Monoclinic Cd2Hg8Se3S5Te2 from first principles

This crystal was built from CdHg4Se4Te (I-4m2; itself a constructed crystal) by replacing 62.5% of the Se by S in an ordered pattern.

The geometry is from r2SCAN (our DFT code, 500 eV cutoff) under symmetry constraints. Values from PBEsol (our DFT code) and the machine-learned potential PET-OMat-S follow a separate relaxation.

Computing times, on virtual CPUs of a shared AMD EPYC server
Method | k-points | One run
r2SCAN (our DFT code) | 3×3×3 | 2.7 min on 2 CPUs
r2SCAN (VASP) | 3×3×3 | not given
PBEsol (our DFT code) | 3×3×3 | 1.7 min on 2 CPUs
MS1 (VASP) | 3×3×3 | not given
r2SCAN+D3(BJ)-ATM (our DFT code) | 3×3×3 | 88 s on 2 CPUs
B1WC (VASP) | 2×2×2 | not given
HSE06 (VASP) | 2×2×2 | not given
PET-OMat-S | n/a | under 1 s on 1 CPU
One run is the wall time to compute the 20-atom cell from scratch, at fixed geometry with those k-points, plus any analysis of its bands, orbitals and charges, which differs between methods.

The formation energy's elemental references include the S8 molecule.

Property | r2SCAN | PBEsol | PET-OMat-S
Formation energy (eV/atom) | −0.317 | −0.250 | −0.227
Volume per atom (Å³) | 28.72 | 27.96 | 29.82

It has no band gap in r2SCAN.

Its r2SCAN energy of mixing from CdHg4Se4Te and CdHg4S4Te in the I-4m2 structure is +10 meV/atom.

Monoclinic, C2 (No. 5), with a = 6.147 Å, b = 30.402 Å, c = 6.147 Å, β = 90.0°
S 2a (0, 0.2999, 0), 2a (0, 0.8950, 0), 2b (0, 0.3939, 1/2), 2a (0, 0.1061, 0), 2b (0, 0.6029, 1/2)
Se 2b (0, 0.7990, 1/2), 2a (0, 0.7020, 0), 2b (0, 0.2020, 1/2)
Cd 4c (0.241, 0.2520, 0.241)
Te 2a (0, 0.4990, 0), 2b (0, 0.9999, 1/2)
Hg 4c (0.250, 0.4411, 0.255), 4c (0.245, 0.0579, 0.242), 4c (0.257, 0.1509, 0.743), 4c (0.253, 0.8481, 0.243)

Cd has 1 S at 2.55 and 3 Se at 2.65 to 2.66 Å.